Relaxed structures from a DFT study of Al on Ti's site in a stack of monoclinic ZrO2(010) between TiN(001) electrodes

They can include metastable forms and reference structures, such as a clean host or a free molecule. Learned potentials proposed many of the starting structures, and made any amorphous part.

A periodic cell (AlN60O112Ti59Zr56, net moment 0.6 μB), relaxed in r2SCAN:
288
Lattice="10.6607 0 0 3.6445 10.1684 0 0.1102 0.0105 29.9772" pbc="T T T"
Ti 9.619 1.457 0.025
Ti 5.583 2.361 0.033
Ti 10.271 5.696 0.033
N 8.226 6.082 0.006
Ti 4.472 8.944 0.045
Ti 3.167 0.58 0.089
N 7.598 1.875 0.071
Ti 7.906 3.98 0.103
N 5.871 4.396 0.05
Ti 3.797 4.829 0.053
N 12.355 5.225 0.051
Ti 6.185 6.483 0.058
Ti 12.649 7.253 0.086
N 10.617 7.766 0.069
Ti 8.553 8.125 0.086
N 6.479 8.624 0.069
Ti 10.884 9.933 0.104
Ti 5.226 0.155 2.115
N 3.145 0.584 2.097
Ti 1.068 0.992 2.073
N 9.67 1.423 2.099
N 5.53 2.28 2.115
Ti 3.45 2.72 2.11
N 1.395 3.11 2.082
Ti 10 3.528 2.06
N 7.929 3.967 2.116
N 3.776 4.814 2.115
Ti 12.359 5.227 2.14
N 10.298 5.652 2.122
N 6.165 6.504 2.122
Ti 4.093 6.922 2.138
N 12.686 7.347 2.132
Ti 10.625 7.76 2.149
N 8.55 8.203 2.137
Ti 6.474 8.624 2.141
N 4.407 9.043 2.1
Ti 12.992 9.477 2.06
Ti 7.61 1.856 2.156
Ti 5.849 4.385 2.15
Ti 8.235 6.09 2.162
N 10.933 9.895 2.152
N 5.212 0.157 4.223
Ti 3.138 0.585 4.164
N 1.082 0.997 4.199
Ti 9.68 1.416 4.221
N 7.605 1.844 4.243
Ti 5.525 2.27 4.235
N 3.463 2.691 4.206
Ti 1.387 3.109 4.237
N 9.989 3.536 4.23
Ti 7.929 3.948 4.237
N 5.852 4.386 4.239
Ti 3.779 4.804 4.218
N 12.37 5.232 4.244
Ti 10.307 5.641 4.245
N 8.236 6.079 4.237
Ti 6.164 6.502 4.234
N 4.096 6.929 4.217
Ti 12.685 7.367 4.231
Ti 8.553 8.212 4.24
N 6.478 8.632 4.232
Ti 4.396 9.067 4.221
N 13.001 9.474 4.231
Ti 10.953 9.896 4.246
N 10.617 7.775 4.256
Ti 5.197 0.159 6.315
Ti 1.089 1.008 6.321
Ti 7.595 1.821 6.331
Ti 3.467 2.666 6.298
N 1.4 3.114 6.33
N 7.919 3.951 6.33
N 3.787 4.809 6.312
N 10.306 5.654 6.345
Ti 8.247 6.077 6.312
N 6.169 6.516 6.319
Ti 4.093 6.946 6.287
N 12.688 7.361 6.34
N 8.544 8.201 6.338
Ti 6.485 8.63 6.322
N 4.411 9.058 6.323
N 10.925 9.895 6.345
N 3.143 0.57 6.371
N 9.674 1.418 6.351
N 5.535 2.266 6.351
Ti 9.989 3.539 6.408
Ti 5.853 4.398 6.353
Ti 12.38 5.238 6.373
Ti 10.607 7.774 6.382
Ti 13.008 9.475 6.396
N 5.159 0.172 8.385
N 1.124 1.016 8.403
Ti 9.647 1.417 8.412
Ti 5.494 2.217 8.425
N 3.467 2.637 8.372
Ti 1.477 3.053 8.372
Ti 7.89 3.935 8.379
Ti 3.835 4.862 8.356
Ti 10.24 5.65 8.394
N 8.241 6.066 8.393
Ti 6.172 6.521 8.38
N 4.112 6.955 8.374
Ti 12.764 7.385 8.395
Ti 8.487 8.216 8.382
Ti 4.461 9.031 8.376
Ti 10.887 9.932 8.389
Al 3.163 0.612 8.533
N 7.572 1.81 8.488
N 5.856 4.381 8.478
N 12.401 5.249 8.502
N 10.596 7.773 8.514
N 6.485 8.675 8.508
N 9.981 3.531 8.581
N 13.037 9.485 8.576
O 3.053 0.488 10.343
O 3.876 4.813 10.415
O 6.221 6.54 10.411
O 1.378 3.219 10.472
O 7.833 3.704 10.543
O 4.493 9.108 10.467
O 11.031 9.77 10.469
O 5.586 2.395 10.619
O 12.616 7.445 10.639
O 8.447 8.203 10.569
O 9.485 1.455 10.669
Zr 5.871 4.561 10.69
Zr 2.011 5.32 10.689
O 10.466 5.607 10.671
Zr 10.363 7.758 10.683
Zr 9.834 3.6 10.771
Zr 13.242 9.478 10.838
Zr 6.445 8.505 10.963
Zr 7.209 1.514 11.269
Zr 1.817 1.463 11.525
O 10.796 3.072 12.645
O 0.528 0.367 12.712
O 5.469 4.738 12.734
O 6.771 9.841 12.704
O 12.295 9.945 12.717
O 6.024 0.507 12.773
O 2.419 5.297 12.779
O 5.363 7.587 12.764
O 10.577 7.633 12.779
O 8.289 5.202 12.86
O 2.823 2.387 12.981
O 7.966 2.458 13.012
Zr 9.716 1.434 13.689
Zr 4.158 6.128 13.705
Zr 4.409 1.203 13.753
Zr 9.428 6.354 13.931
Zr 1.474 3.858 14.088
Zr 6.943 4.12 14.05
Zr 10.838 9.317 14.069
Zr 5.485 9.115 14.161
O 4.974 2.891 14.714
O 3.783 7.935 14.734
O 9.047 8.155 14.734
O 10.825 5.349 15.041
O 10.323 2.819 15.091
O 8.651 0.372 15.233
O 5.454 5.387 15.226
O 3.339 0.293 15.252
O 2.828 5.274 15.262
O 0.672 0.252 15.354
O 5.987 0.338 15.382
O 8.109 5.415 15.379
O 2.253 2.845 15.609
O 11.793 8.023 15.557
O 7.488 2.955 15.695
O 6.477 8.015 15.654
Zr 4.027 3.883 16.269
Zr 13.565 9.081 16.25
Zr 9.253 3.89 16.407
Zr 8.25 9.116 16.361
Zr 11.965 6.283 16.7
Zr 1.997 1.15 16.794
Zr 7.334 1.197 16.805
Zr 6.596 6.281 16.777
O 2.973 7.344 17.391
O 8.31 7.37 17.444
O 3.827 2.2 17.451
O 9.075 2.24 17.569
O 10.508 4.919 17.728
O 5.162 4.873 17.788
O 4.222 9.922 17.846
O 2.498 4.87 17.898
O 6.883 9.961 17.928
O 9.559 9.956 17.88
O 12.229 9.952 17.905
O 7.83 4.891 17.96
O 1.097 2.259 18.217
O 10.99 7.336 18.241
O 6.439 2.272 18.278
O 5.635 7.312 18.293
Zr 3.885 6.24 18.898
Zr 9.251 6.271 18.925
Zr 10.046 1.128 18.974
Zr 4.72 1.185 18.986
Zr 6.517 4.011 19.391
Zr 11.864 3.987 19.353
Zr 5.64 9.052 19.388
Zr 10.968 9.077 19.394
O 4.755 2.94 20.053
O 10.108 2.898 20.055
O 3.875 7.98 20.061
O 9.228 7.99 20.096
O 2.607 5.399 20.433
O 10.616 5.371 20.424
O 0.799 0.278 20.485
O 3.461 0.275 20.495
O 6.12 0.293 20.528
O 8.777 0.273 20.512
O 5.273 5.394 20.498
O 7.954 5.397 20.459
O 2.123 2.899 20.806
O 7.394 2.911 20.878
O 6.585 8.015 20.898
O 11.85 8.001 20.903
Zr 9.166 3.94 21.498
Zr 3.834 3.999 21.519
Zr 13.636 9.008 21.533
Zr 8.323 9.045 21.58
Zr 2.082 1.154 21.985
Zr 11.857 6.232 21.978
Zr 6.565 6.27 22.001
Zr 7.354 1.231 22.091
O 3.791 2.301 22.65
O 9.09 2.265 22.699
O 2.84 7.354 22.719
O 8.259 7.365 22.824
O 10.472 4.797 22.927
O 4.203 9.932 22.981
O 9.5 10.071 23.021
O 2.457 4.824 23.091
O 5.131 4.847 23.06
O 7.766 4.85 23.098
O 1.019 2.271 23.311
O 5.457 7.361 23.319
O 6.856 10.112 23.364
O 10.866 7.278 23.472
O 12.119 10.095 23.474
O 6.423 2.345 23.565
Zr 10.138 1.188 24.148
Zr 9.261 5.966 24.121
Zr 3.825 6.215 24.152
Zr 4.699 1.426 24.264
Zr 10.59 9.023 24.539
Zr 12.047 3.803 24.628
Zr 5.506 8.966 24.58
Zr 6.376 4.217 24.698
O 2.757 2.606 25.479
O 10.235 2.646 25.52
O 10.64 5.011 25.548
O 4.007 7.794 25.498
O 5.624 0.081 25.617
O 0.839 0.297 25.59
O 5.18 5.549 25.617
O 2.389 5.649 25.605
O 5.184 2.886 25.654
O 7.941 5.237 25.675
O 9.629 7.401 25.653
O 6.893 8.295 25.804
O 11.955 8.675 25.967
Zr 11.506 6.645 26.536
Zr 7.821 6.995 26.905
Zr 3.782 2.983 27.317
Zr 4.311 6.749 27.299
Zr 10.166 3.631 27.41
Zr 1.303 0.831 27.59
Zr 5.421 0.171 27.728
O 3.337 0.832 27.728
O 9.903 1.329 27.847
O 1.489 2.997 27.833
Zr 12.889 9.445 27.775
O 10.377 5.646 27.93
O 12.929 7.29 27.929
O 4.388 9.01 27.921
O 5.544 2.211 28.027
O 3.863 4.861 27.955
O 6.198 6.579 27.985
O 8.703 8.335 28.046
O 11.018 10.06 28.025
N 10.084 3.555 29.823
N 1.208 0.969 29.863
N 3.565 2.738 29.919
N 4.21 6.922 29.929
N 13.082 9.465 29.917
N 5.314 0.173 29.967
Ti 1.493 3.216 29.972
